Relaxed structures: Pnma Ir2Si(010) on F-43m GaSb(110)

2 cells of Ir2Si(010) on 3 of GaSb(110), with [001] along [1-1-2]; the film is strained by +0.5% and −2.1% in the plane and +1.1% along its normal. The learned potential PET-MAD placed the film on the substrate, for up to three pairs of terminations. DFT then relaxed up to 6 Å on each side of the interface, with the rest of the substrate held and the rest of the film rigid, and the same atoms of each slab alone.

The interface (33 Ga, 48 Ir, 33 Sb and 24 Si atoms), relaxed in r2SCAN+rVV10:
138
Lattice="4.3202 6.1097 0 -8.6404 6.1097 0 0 0 48" pbc="T T F"
Sb -2.166 1.736 6.964
Sb -6.486 7.846 6.964
Sb -2.166 7.846 6.964
Ga -0.007 0.458 7.744
Ga -4.328 6.568 7.744
Ga -0.007 6.568 7.744
Ga -2.155 3.026 9.301
Ga -6.476 9.136 9.301
Ga -2.156 9.136 9.301
Sb -4.317 4.568 9.429
Sb 0.003 4.568 9.429
Sb -4.317 10.677 9.429
Sb -2.157 1.552 11.536
Sb -6.477 7.662 11.536
Sb -2.157 7.662 11.536
Ga 0.003 0.015 11.572
Ga -4.317 6.124 11.572
Ga 0.003 6.124 11.572
Ga -2.16 3.055 13.718
Ga 2.16 3.055 13.718
Sb -4.32 4.582 13.718
Sb 0 4.582 13.718
Ga -2.16 9.165 13.718
Sb -4.32 10.692 13.718
Ga 0 0 15.878
Sb -2.16 1.527 15.878
Ga -4.32 6.11 15.878
Ga 0 6.11 15.878
Sb -6.48 7.637 15.878
Sb -2.16 7.637 15.878
Ga -2.16 3.055 18.038
Ga 2.16 3.055 18.038
Sb -4.32 4.582 18.038
Sb 0 4.582 18.038
Ga -2.16 9.165 18.038
Sb -4.32 10.692 18.038
Ga 0 0 20.198
Sb -2.16 1.527 20.198
Ga -4.32 6.11 20.198
Ga 0 6.11 20.198
Sb -6.48 7.637 20.198
Sb -2.16 7.637 20.198
Ga -2.16 3.055 22.358
Ga 2.16 3.055 22.358
Sb -4.32 4.582 22.358
Sb 0 4.582 22.358
Ga -2.16 9.165 22.358
Sb -4.32 10.692 22.358
Sb -6.536 7.536 24.443
Sb -2.095 1.511 24.467
Ga -4.287 6.198 24.457
Ga 0.046 6.181 24.473
Sb -2.124 7.705 24.562
Ga -4.354 12.083 24.589
Ga -2.103 3.251 26.404
Sb 0.115 4.62 26.607
Sb -4.278 4.702 26.62
Ga -6.543 8.937 26.627
Ga -2.114 9.266 26.728
Sb -4.464 10.564 26.805
Sb -1.774 2.218 28.799
Sb -6.426 7.233 28.841
Ga 3.381 5.708 29.017
Sb -1.348 8.043 29.027
Ga -3.681 5.143 29.148
Ga -0.009 4.998 29.208
Ir -3.482 3.041 30.668
Ir -7.552 5.647 30.681
Ir -2.002 6.019 30.689
Ir -0.668 3.33 30.892
Ir 1.743 5.24 30.936
Ir -4.794 6.604 30.852
Si -4.872 9.877 30.948
Ir -2.852 8.746 31.001
Si -5.442 4.289 31.078
Si 0.158 6.946 31.11
Ir -6.771 8.457 31.088
Si -0.778 0.922 31.218
Si -2.892 7.018 32.837
Si -2.029 3.67 32.855
Si -6.377 6.741 32.898
Ir 1.795 7.375 32.903
Ir -0.792 8.317 32.944
Si 1.45 3.942 32.999
Ir -4.033 4.881 32.978
Ir 3.594 5.202 32.976
Ir -0.395 5.455 32.977
Ir -4.742 8.54 33.048
Ir -2.518 10.469 33.06
Ir 0.168 1.874 33.172
Ir -3.298 2.968 34.949
Si -5.358 4.221 34.989
Ir 1.632 5.449 34.996
Ir -2.3 5.722 34.975
Ir -7.638 6.055 35.047
Ir -4.888 6.621 34.987
Si -0.225 6.988 34.958
Ir -2.657 8.483 34.975
Ir -6.623 8.762 35.028
Si -4.498 10.028 35.021
Si -1.098 1.148 35.059
Ir -0.602 3.614 35.051
Ir 0.225 1.835 37.005
Si -1.984 3.667 36.997
Si 1.465 3.964 36.997
Ir -4.095 4.89 37.005
Ir 3.549 5.274 37.025
Ir -0.391 5.545 37.002
Si -6.304 6.721 36.997
Si -2.855 7.019 36.997
Ir 1.796 7.375 37.026
Ir -0.771 8.329 37.025
Ir -4.712 8.599 37.002
Ir -2.525 10.43 37.026
Si -1.06 1.192 39.039
Ir -3.267 3.046 38.978
Ir -0.544 3.62 38.996
Si -5.38 4.247 39.039
Ir 1.623 5.383 38.98
Ir -2.329 5.678 38.993
Ir -7.588 6.101 38.978
Ir -4.864 6.675 38.996
Si -0.213 6.971 39.038
Ir -2.697 8.438 38.98
Ir -6.649 8.732 38.993
Si -4.534 10.026 39.038
Ir 3.575 5.237 40.941
Ir 1.836 7.363 40.94
Ir -0.746 8.292 40.941
Ir -2.485 10.418 40.94
Ir 0.262 1.846 40.965
Ir -4.058 4.9 40.965
Ir -0.389 5.508 40.965
Ir -4.709 8.563 40.965
Si -2.002 3.593 41.058
Si 1.53 4.002 41.059
Si -6.323 6.648 41.058
Si -2.791 7.056 41.059

The strained slab of Pnma Ir2Si(010) alone (48 Ir and 24 Si atoms), relaxed in r2SCAN+rVV10:
72
Lattice="4.3202 6.1097 0 -8.6404 6.1097 0 0 0 24" pbc="T T F"
Si -1.049 1.293 6.926
Si -5.369 4.348 6.926
Si -0.286 6.954 6.927
Si -4.606 10.008 6.927
Ir -3.351 3.04 7.044
Ir 1.619 5.487 7.045
Ir -7.671 6.095 7.044
Ir -2.702 8.541 7.045
Ir -0.614 3.632 7.052
Ir -2.346 5.764 7.053
Ir -4.934 6.686 7.052
Ir -6.666 8.819 7.053
Ir 0.221 1.836 9.026
Si -2.006 3.705 8.968
Si 1.442 3.998 8.969
Ir -4.099 4.89 9.026
Ir 3.576 5.278 8.984
Ir -0.374 5.576 9.027
Si -6.327 6.76 8.968
Si -2.878 7.053 8.969
Ir 1.819 7.376 8.985
Ir -0.744 8.333 8.984
Ir -4.694 8.631 9.027
Ir -2.501 10.431 8.985
Si -1.071 1.179 10.996
Ir -3.304 3.014 10.998
Ir -0.559 3.585 10.981
Si -5.391 4.234 10.996
Ir 1.661 5.453 10.998
Ir -2.285 5.729 10.981
Ir -7.625 6.069 10.998
Ir -4.88 6.64 10.981
Si -0.186 7.013 10.996
Ir -2.66 8.508 10.998
Ir -6.605 8.784 10.981
Si -4.506 10.068 10.996
Ir 0.241 1.844 12.997
Si -1.968 3.676 12.988
Si 1.481 3.973 12.989
Ir -4.079 4.899 12.997
Ir 3.565 5.283 13.017
Ir -0.375 5.554 12.993
Si -6.288 6.731 12.988
Si -2.839 7.028 12.989
Ir 1.812 7.384 13.018
Ir -0.755 8.338 13.017
Ir -4.696 8.608 12.993
Ir -2.509 10.439 13.018
Si -1.044 1.202 15.031
Ir -3.251 3.056 14.97
Ir -0.528 3.63 14.988
Si -5.364 4.256 15.031
Ir 1.639 5.392 14.972
Ir -2.313 5.687 14.985
Ir -7.572 6.11 14.97
Ir -4.849 6.684 14.988
Si -0.198 6.98 15.03
Ir -2.681 8.447 14.972
Ir -6.633 8.742 14.985
Si -4.518 10.035 15.03
Ir 3.591 5.247 16.933
Ir 1.851 7.372 16.932
Ir -0.73 8.301 16.933
Ir -2.469 10.427 16.932
Ir 0.278 1.855 16.957
Si -1.987 3.603 17.05
Ir -4.042 4.91 16.957
Ir -0.373 5.517 16.956
Si -6.307 6.657 17.05
Ir -4.693 8.572 16.956
Si 1.545 4.011 17.051
Si -2.775 7.066 17.051
